Relaxed structures from a DFT study of WOCl4 adsorbed on bare Si(100), with buckled dimers (p(2×2))

They can include metastable forms and reference structures, such as a clean host or a free molecule. Learned potentials proposed many of the starting structures, and made any amorphous part.

A slab (Cl4H16OSi56W), relaxed in r2SCAN+rVV10 with the first 32 atoms held:
78
Lattice="10.8715 0 0 0 10.8715 0 0 0 30" pbc="T T F"
H 0.814 0.797 5.007
H 6.227 0.815 5
H 1.92 1.904 5.007
H 7.338 1.927 5
H 3.515 3.532 5.007
H 8.969 3.509 5
H 4.622 4.638 5.007
H 10.08 4.62 5
H 6.25 6.233 5.007
H 0.791 6.251 5
H 7.356 7.339 5.007
H 1.903 7.362 5
H 3.533 8.945 5
H 8.951 8.968 5.007
H 4.644 10.056 5
H 10.057 10.074 5.007
Si 0 0 5.929
Si 5.436 0 5.929
Si 2.718 2.718 5.929
Si 8.154 2.718 5.929
Si 0 5.436 5.929
Si 5.436 5.436 5.929
Si 2.718 8.154 5.929
Si 8.154 8.154 5.929
Si 4.077 1.359 7.287
Si 9.513 1.359 7.287
Si 1.359 4.077 7.287
Si 6.795 4.077 7.287
Si 4.077 6.795 7.287
Si 9.513 6.795 7.287
Si 1.359 9.513 7.287
Si 6.795 9.513 7.287
Si 5.48 2.676 8.634
Si 10.814 2.762 8.64
Si 8.163 5.421 8.644
Si 2.691 5.484 8.633
Si 5.401 8.171 8.649
Si 2.728 10.854 8.643
Si 8.167 0.001 8.655
Si 0.042 8.121 8.651
Si 4.095 4.095 9.849
Si 1.314 1.361 9.886
Si 6.783 6.789 9.933
Si 9.566 9.504 9.953
Si 6.829 1.344 10.08
Si 9.484 4.101 10.103
Si 1.374 6.804 10.121
Si 4.051 9.498 10.085
Si 2.645 2.814 11.098
Si 5.416 5.408 11.247
Si 8.156 8.152 11.244
Si 0.044 0 11.31
Si 5.45 10.845 11.436
Si 8.165 2.697 11.518
Si 10.861 5.448 11.503
Si 2.712 8.177 11.565
Si 3.935 1.46 12.454
Si 1.35 3.92 12.71
Si 9.691 1.391 12.803
Si 6.676 4.072 12.789
Si 4.214 6.736 12.755
Si 9.522 6.949 12.78
Si 6.807 9.382 12.753
Si 1.286 9.602 12.888
Si 7.457 6.154 13.527
Si 8.862 10.213 13.505
Si 2.163 0.768 13.838
Si 4.776 3.139 13.883
Si 3.111 4.962 13.868
Si 5.871 7.707 14.153
Si 10.414 8.636 14.197
Si 0.417 2.375 14.263
O 3.196 0.957 15.245
Cl 2.534 5.578 15.763
W 4.613 1.778 16.034
Cl 5.849 10.771 16.065
Cl 6.479 3.044 16.554
Cl 3.425 2.748 17.649

A slab (Cl4H16OSi56W), relaxed in r2SCAN+rVV10 with the first 32 atoms held:
78
Lattice="10.8715 0 0 0 10.8715 0 0 0 30" pbc="T T F"
H 0.814 0.797 5.007
H 6.227 0.815 5
H 1.92 1.904 5.007
H 7.338 1.927 5
H 3.515 3.532 5.007
H 8.969 3.509 5
H 4.622 4.638 5.007
H 10.08 4.62 5
H 6.25 6.233 5.007
H 0.791 6.251 5
H 7.356 7.339 5.007
H 1.903 7.362 5
H 3.533 8.945 5
H 8.951 8.968 5.007
H 4.644 10.056 5
H 10.057 10.074 5.007
Si 0 0 5.929
Si 5.436 0 5.929
Si 2.718 2.718 5.929
Si 8.154 2.718 5.929
Si 0 5.436 5.929
Si 5.436 5.436 5.929
Si 2.718 8.154 5.929
Si 8.154 8.154 5.929
Si 4.077 1.359 7.287
Si 9.513 1.359 7.287
Si 1.359 4.077 7.287
Si 6.795 4.077 7.287
Si 4.077 6.795 7.287
Si 9.513 6.795 7.287
Si 1.359 9.513 7.287
Si 6.795 9.513 7.287
Si 5.448 2.683 8.647
Si 10.827 2.763 8.619
Si 2.717 5.423 8.645
Si 0.029 8.125 8.64
Si 2.759 10.841 8.637
Si 8.123 0.017 8.657
Si 8.153 5.455 8.651
Si 5.428 8.187 8.654
Si 1.374 1.396 9.842
Si 9.533 9.517 9.922
Si 4.089 4.051 9.964
Si 1.384 6.773 10.049
Si 6.816 6.852 9.984
Si 6.73 1.317 10.098
Si 9.477 4.092 10.052
Si 4.108 9.522 10.1
Si 0.067 0.035 11.148
Si 2.708 2.655 11.265
Si 5.45 5.443 11.28
Si 8.175 8.235 11.343
Si 8.069 2.748 11.405
Si 10.861 5.44 11.43
Si 2.768 8.099 11.432
Si 5.387 0.002 11.611
Si 9.518 1.287 12.525
Si 1.378 9.592 12.573
Si 1.417 4.041 12.686
Si 6.624 4.027 12.788
Si 4.234 6.801 12.797
Si 9.499 6.823 12.772
Si 3.873 1.409 12.878
Si 6.83 9.437 12.91
Si 3.47 4.738 13.547
Si 7.425 6.082 13.495
Si 10.427 8.758 13.732
Si 0.262 2.373 13.802
Si 8.772 10.422 13.91
Si 2.297 0.121 14.219
Si 4.944 3.09 14.192
Si 5.919 7.675 14.219
Cl 3.734 9.851 15.302
O 9.149 0.112 15.444
W 0.123 0.665 15.501
Cl 10.362 3.07 15.806
Cl 0.286 8.93 15.761
Cl 1.242 0.775 17.481

A slab (Cl4H16OSi56W), relaxed in r2SCAN+rVV10 with the first 32 atoms held:
78
Lattice="10.8715 0 0 0 10.8715 0 0 0 30" pbc="T T F"
H 0.814 0.797 5.007
H 6.227 0.815 5
H 1.92 1.904 5.007
H 7.338 1.927 5
H 3.515 3.532 5.007
H 8.969 3.509 5
H 4.622 4.638 5.007
H 10.08 4.62 5
H 6.25 6.233 5.007
H 0.791 6.251 5
H 7.356 7.339 5.007
H 1.903 7.362 5
H 3.533 8.945 5
H 8.951 8.968 5.007
H 4.644 10.056 5
H 10.057 10.074 5.007
Si 0 0 5.929
Si 5.436 0 5.929
Si 2.718 2.718 5.929
Si 8.154 2.718 5.929
Si 0 5.436 5.929
Si 5.436 5.436 5.929
Si 2.718 8.154 5.929
Si 8.154 8.154 5.929
Si 4.077 1.359 7.287
Si 9.513 1.359 7.287
Si 1.359 4.077 7.287
Si 6.795 4.077 7.287
Si 4.077 6.795 7.287
Si 9.513 6.795 7.287
Si 1.359 9.513 7.287
Si 6.795 9.513 7.287
Si 5.466 2.691 8.644
Si 10.838 2.752 8.642
Si 8.17 5.416 8.638
Si 2.703 5.462 8.644
Si 0.033 8.122 8.649
Si 5.396 8.183 8.635
Si 2.727 10.859 8.647
Si 8.15 0.01 8.651
Si 1.354 1.383 9.919
Si 4.09 4.085 9.915
Si 6.78 6.801 9.895
Si 9.542 9.508 9.938
Si 6.801 1.345 10.078
Si 9.503 4.089 10.085
Si 1.369 6.787 10.097
Si 4.054 9.504 10.081
Si 2.707 2.757 11.226
Si 5.449 5.44 11.239
Si 8.159 8.128 11.218
Si 0.029 0.009 11.278
Si 8.159 2.697 11.478
Si 0.002 5.436 11.489
Si 2.701 8.168 11.52
Si 5.422 10.857 11.457
Si 3.998 1.427 12.684
Si 1.338 3.915 12.748
Si 6.749 4.149 12.723
Si 4.169 6.732 12.742
Si 9.49 6.925 12.721
Si 6.837 9.42 12.714
Si 9.66 1.38 12.77
Si 1.242 9.542 12.83
Si 8.904 10.176 13.486
Si 2.023 0.715 13.684
Si 3.132 4.934 13.871
Si 7.731 5.926 13.909
Si 4.983 3.178 13.952
Si 5.992 7.602 13.954
Si 10.42 8.566 14.172
Si 0.37 2.337 14.257
O 2.918 5.094 15.575
Cl 8.331 5.429 15.826
Cl 5.48 8.085 15.908
W 4.106 3.756 16.033
Cl 3.055 1.754 16.264
Cl 5.725 3.953 17.547

A slab (Cl4H16OSi56W), relaxed in r2SCAN+rVV10 with the first 32 atoms held:
78
Lattice="10.8715 0 0 0 10.8715 0 0 0 30" pbc="T T F"
H 0.814 0.797 5.007
H 6.227 0.815 5
H 1.92 1.904 5.007
H 7.338 1.927 5
H 3.515 3.532 5.007
H 8.969 3.509 5
H 4.622 4.638 5.007
H 10.08 4.62 5
H 6.25 6.233 5.007
H 0.791 6.251 5
H 7.356 7.339 5.007
H 1.903 7.362 5
H 3.533 8.945 5
H 8.951 8.968 5.007
H 4.644 10.056 5
H 10.057 10.074 5.007
Si 0 0 5.929
Si 5.436 0 5.929
Si 2.718 2.718 5.929
Si 8.154 2.718 5.929
Si 0 5.436 5.929
Si 5.436 5.436 5.929
Si 2.718 8.154 5.929
Si 8.154 8.154 5.929
Si 4.077 1.359 7.287
Si 9.513 1.359 7.287
Si 1.359 4.077 7.287
Si 6.795 4.077 7.287
Si 4.077 6.795 7.287
Si 9.513 6.795 7.287
Si 1.359 9.513 7.287
Si 6.795 9.513 7.287
Si 8.114 0.042 8.645
Si 5.456 2.678 8.639
Si 10.84 2.75 8.646
Si 2.693 5.442 8.64
Si 8.184 5.404 8.645
Si 0.015 8.151 8.641
Si 5.429 8.175 8.647
Si 2.749 10.851 8.647
Si 1.365 1.375 9.909
Si 4.061 4.039 9.912
Si 6.807 6.78 9.92
Si 9.492 9.537 9.917
Si 6.778 1.364 10.108
Si 9.492 4.053 10.11
Si 1.348 6.791 10.05
Si 4.123 9.541 10.086
Si 10.864 0.051 11.228
Si 5.478 5.345 11.198
Si 8.175 8.142 11.24
Si 2.74 2.654 11.292
Si 2.76 8.131 11.395
Si 8.089 2.735 11.539
Si 10.84 5.467 11.462
Si 5.458 0.013 11.563
Si 4.177 6.684 12.608
Si 1.308 9.544 12.588
Si 1.447 4.095 12.693
Si 9.421 1.197 12.793
Si 6.65 4.146 12.825
Si 9.376 6.818 12.751
Si 7.001 9.506 12.773
Si 4.11 1.522 12.872
Si 0.525 2.13 13.472
Si 6.21 7.436 13.472
Si 2.191 0.474 13.796
Si 3.368 4.863 13.848
Si 10.386 8.662 13.82
Si 7.724 5.824 14.146
Si 5.036 3.179 14.332
Si 8.664 10.352 14.263
O 0.378 8.156 15.236
Cl 4.239 8.801 15.209
Cl 2.51 5.856 15.755
W 2.082 8.253 15.814
Cl 1.864 10.728 15.941
Cl 2.241 8.098 18.072

A slab (Cl4H16OSi56W), relaxed in r2SCAN+rVV10 with the first 32 atoms held:
78
Lattice="10.8715 0 0 0 10.8715 0 0 0 30" pbc="T T F"
H 0.814 0.797 5.007
H 6.227 0.815 5
H 1.92 1.904 5.007
H 7.338 1.927 5
H 3.515 3.532 5.007
H 8.969 3.509 5
H 4.622 4.638 5.007
H 10.08 4.62 5
H 6.25 6.233 5.007
H 0.791 6.251 5
H 7.356 7.339 5.007
H 1.903 7.362 5
H 3.533 8.945 5
H 8.951 8.968 5.007
H 4.644 10.056 5
H 10.057 10.074 5.007
Si 0 0 5.929
Si 5.436 0 5.929
Si 2.718 2.718 5.929
Si 8.154 2.718 5.929
Si 0 5.436 5.929
Si 5.436 5.436 5.929
Si 2.718 8.154 5.929
Si 8.154 8.154 5.929
Si 4.077 1.359 7.287
Si 9.513 1.359 7.287
Si 1.359 4.077 7.287
Si 6.795 4.077 7.287
Si 4.077 6.795 7.287
Si 9.513 6.795 7.287
Si 1.359 9.513 7.287
Si 6.795 9.513 7.287
Si 2.725 0 8.644
Si 8.139 0.008 8.638
Si 5.475 2.685 8.647
Si 10.84 2.758 8.64
Si 8.168 5.418 8.646
Si 2.707 5.452 8.641
Si 0.03 8.116 8.647
Si 5.399 8.182 8.64
Si 1.346 1.387 9.924
Si 4.091 4.073 9.917
Si 6.775 6.8 9.917
Si 9.502 9.487 9.916
Si 6.816 1.339 10.084
Si 9.511 4.091 10.088
Si 1.373 6.774 10.086
Si 4.061 9.529 10.068
Si 5.46 5.413 11.25
Si 10.853 10.868 11.221
Si 2.707 2.752 11.251
Si 8.149 8.128 11.251
Si 8.187 2.684 11.481
Si 0.01 5.429 11.499
Si 2.703 8.187 11.468
Si 5.444 10.851 11.469
Si 4.038 1.422 12.708
Si 6.764 4.115 12.715
Si 4.142 6.753 12.693
Si 9.511 6.924 12.734
Si 1.192 9.522 12.729
Si 9.671 1.345 12.777
Si 1.362 3.939 12.782
Si 6.802 9.391 12.767
Si 1.984 0.688 13.508
Si 8.882 10.145 13.483
Si 3.219 4.922 13.847
Si 4.93 3.234 13.906
Si 7.755 5.891 13.89
Si 5.993 7.506 13.996
Si 0.437 2.28 14.241
Si 10.443 8.569 14.183
O 3.035 5.602 15.386
W 4.22 7.04 15.542
Cl 3.191 9.074 15.505
Cl 8.318 5.315 15.803
Cl 5.346 2.78 15.887
Cl 5.462 6.973 17.369

A slab (Cl4H16OSi56W), relaxed in r2SCAN+rVV10 with the first 32 atoms held:
78
Lattice="10.8715 0 0 0 10.8715 0 0 0 30" pbc="T T F"
H 0.814 0.797 5.007
H 6.227 0.815 5
H 1.92 1.904 5.007
H 7.338 1.927 5
H 3.515 3.532 5.007
H 8.969 3.509 5
H 4.622 4.638 5.007
H 10.08 4.62 5
H 6.25 6.233 5.007
H 0.791 6.251 5
H 7.356 7.339 5.007
H 1.903 7.362 5
H 3.533 8.945 5
H 8.951 8.968 5.007
H 4.644 10.056 5
H 10.057 10.074 5.007
Si 0 0 5.929
Si 5.436 0 5.929
Si 2.718 2.718 5.929
Si 8.154 2.718 5.929
Si 0 5.436 5.929
Si 5.436 5.436 5.929
Si 2.718 8.154 5.929
Si 8.154 8.154 5.929
Si 4.077 1.359 7.287
Si 9.513 1.359 7.287
Si 1.359 4.077 7.287
Si 6.795 4.077 7.287
Si 4.077 6.795 7.287
Si 9.513 6.795 7.287
Si 1.359 9.513 7.287
Si 6.795 9.513 7.287
Si 8.135 0.011 8.636
Si 10.826 2.762 8.636
Si 8.16 5.421 8.643
Si 0.047 8.106 8.639
Si 5.395 8.189 8.646
Si 2.727 10.854 8.641
Si 5.47 2.703 8.653
Si 2.729 5.445 8.651
Si 1.348 1.386 9.886
Si 6.771 6.801 9.916
Si 9.533 9.498 9.889
Si 4.125 4.099 9.968
Si 6.804 1.348 10.074
Si 9.485 4.091 10.09
Si 1.401 6.777 10.082
Si 4.046 9.512 10.093
Si 10.867 0.003 11.209
Si 2.712 2.722 11.219
Si 8.169 8.135 11.206
Si 5.48 5.491 11.352
Si 5.384 0.041 11.458
Si 8.148 2.695 11.495
Si 0.039 5.41 11.457
Si 2.709 8.153 11.527
Si 1.334 3.873 12.715
Si 9.593 6.926 12.696
Si 1.198 9.534 12.735
Si 6.846 9.495 12.651
Si 9.67 1.367 12.754
Si 4.039 1.502 12.761
Si 6.646 3.989 12.816
Si 4.094 6.722 12.841
Si 1.987 0.71 13.494
Si 7.677 5.929 13.486
Si 8.914 10.173 13.464
Si 3.191 4.78 13.767
Si 6.192 7.694 13.95
Si 0.412 2.288 14.231
Si 4.924 3.148 14.241
Si 10.453 8.578 14.2
Cl 3.527 9.154 15.114
O 5.482 5.591 15.657
Cl 2.477 5.716 15.659
W 4.593 7.05 15.716
Cl 6.747 8.292 16.12
Cl 4.199 7.403 17.953

A slab (Cl4H16OSi56W), relaxed in r2SCAN+rVV10 with the first 32 atoms held:
78
Lattice="10.8715 0 0 0 10.8715 0 0 0 30" pbc="T T F"
H 0.814 0.797 5.007
H 6.227 0.815 5
H 1.92 1.904 5.007
H 7.338 1.927 5
H 3.515 3.532 5.007
H 8.969 3.509 5
H 4.622 4.638 5.007
H 10.08 4.62 5
H 6.25 6.233 5.007
H 0.791 6.251 5
H 7.356 7.339 5.007
H 1.903 7.362 5
H 3.533 8.945 5
H 8.951 8.968 5.007
H 4.644 10.056 5
H 10.057 10.074 5.007
Si 0 0 5.929
Si 5.436 0 5.929
Si 2.718 2.718 5.929
Si 8.154 2.718 5.929
Si 0 5.436 5.929
Si 5.436 5.436 5.929
Si 2.718 8.154 5.929
Si 8.154 8.154 5.929
Si 4.077 1.359 7.287
Si 9.513 1.359 7.287
Si 1.359 4.077 7.287
Si 6.795 4.077 7.287
Si 4.077 6.795 7.287
Si 9.513 6.795 7.287
Si 1.359 9.513 7.287
Si 6.795 9.513 7.287
Si 8.143 0.013 8.642
Si 5.472 2.695 8.646
Si 10.83 2.756 8.648
Si 2.708 5.449 8.645
Si 8.175 5.405 8.639
Si 0.046 8.111 8.638
Si 5.393 8.195 8.641
Si 2.719 10.866 8.65
Si 1.33 1.377 9.928
Si 4.097 4.081 9.93
Si 6.785 6.798 9.878
Si 9.543 9.499 9.897
Si 6.816 1.358 10.079
Si 9.5 4.084 10.111
Si 1.374 6.77 10.092
Si 4.048 9.527 10.091
Si 2.724 2.72 11.245
Si 5.469 5.447 11.248
Si 8.207 8.09 11.168
Si 10.859 10.869 11.261
Si 5.422 0.026 11.461
Si 8.152 2.703 11.52
Si 0.007 5.436 11.51
Si 2.683 8.172 11.501
Si 6.909 9.434 12.572
Si 9.509 6.935 12.743
Si 9.641 1.323 12.785
Si 4.069 1.493 12.768
Si 1.35 3.921 12.777
Si 6.667 4.098 12.753
Si 4.144 6.767 12.754
Si 1.165 9.484 12.795
Si 2.004 0.666 13.492
Si 3.427 4.674 13.514
Si 8.792 10.203 13.742
Si 6.058 7.638 13.817
Si 7.716 5.89 13.857
Si 0.446 2.245 14.197
Si 5.024 3.142 14.198
Si 10.432 8.523 14.283
O 5.896 8.291 15.399
Cl 7.568 10.807 15.705
Cl 8.143 5.467 15.856
W 6.788 8.911 16.846
Cl 8.77 8.686 17.857
Cl 5.361 8.677 18.52

A slab (Cl4H16OSi56W), relaxed in r2SCAN+rVV10 with the first 32 atoms held:
78
Lattice="10.8715 0 0 0 10.8715 0 0 0 30" pbc="T T F"
H 0.814 0.797 5.007
H 6.227 0.815 5
H 1.92 1.904 5.007
H 7.338 1.927 5
H 3.515 3.532 5.007
H 8.969 3.509 5
H 4.622 4.638 5.007
H 10.08 4.62 5
H 6.25 6.233 5.007
H 0.791 6.251 5
H 7.356 7.339 5.007
H 1.903 7.362 5
H 3.533 8.945 5
H 8.951 8.968 5.007
H 4.644 10.056 5
H 10.057 10.074 5.007
Si 0 0 5.929
Si 5.436 0 5.929
Si 2.718 2.718 5.929
Si 8.154 2.718 5.929
Si 0 5.436 5.929
Si 5.436 5.436 5.929
Si 2.718 8.154 5.929
Si 8.154 8.154 5.929
Si 4.077 1.359 7.287
Si 9.513 1.359 7.287
Si 1.359 4.077 7.287
Si 6.795 4.077 7.287
Si 4.077 6.795 7.287
Si 9.513 6.795 7.287
Si 1.359 9.513 7.287
Si 6.795 9.513 7.287
Si 8.115 0.037 8.643
Si 5.463 2.678 8.639
Si 10.838 2.753 8.644
Si 2.697 5.439 8.645
Si 8.183 5.41 8.646
Si 0.022 8.134 8.635
Si 5.43 8.178 8.646
Si 2.738 10.86 8.65
Si 1.358 1.39 9.92
Si 4.066 4.031 9.913
Si 6.804 6.784 9.926
Si 9.498 9.519 9.894
Si 6.79 1.368 10.112
Si 9.496 4.061 10.107
Si 1.349 6.783 10.063
Si 4.119 9.545 10.076
Si 10.833 0.041 11.192
Si 5.476 5.345 11.197
Si 8.196 8.138 11.243
Si 2.736 2.677 11.298
Si 2.761 8.145 11.396
Si 5.432 0.035 11.548
Si 8.096 2.751 11.543
Si 10.855 5.443 11.482
Si 4.173 6.686 12.61
Si 1.317 9.593 12.562
Si 9.549 1.294 12.748
Si 1.446 4.052 12.721
Si 6.929 9.473 12.744
Si 6.652 4.159 12.831
Si 9.379 6.794 12.763
Si 4.09 1.531 12.875
Si 6.196 7.402 13.516
Si 2.151 0.532 13.811
Si 0.502 2.241 13.846
Si 3.367 4.856 13.831
Si 10.495 8.582 13.808
Si 8.774 10.292 13.947
Si 7.739 5.808 14.196
Si 5.039 3.184 14.326
O 0.503 8.121 15.194
Cl 4.388 8.714 15.348
Cl 2.583 5.799 15.802
W 2.202 8.207 15.883
Cl 1.979 10.682 15.955
Cl 2.179 8.088 18.134
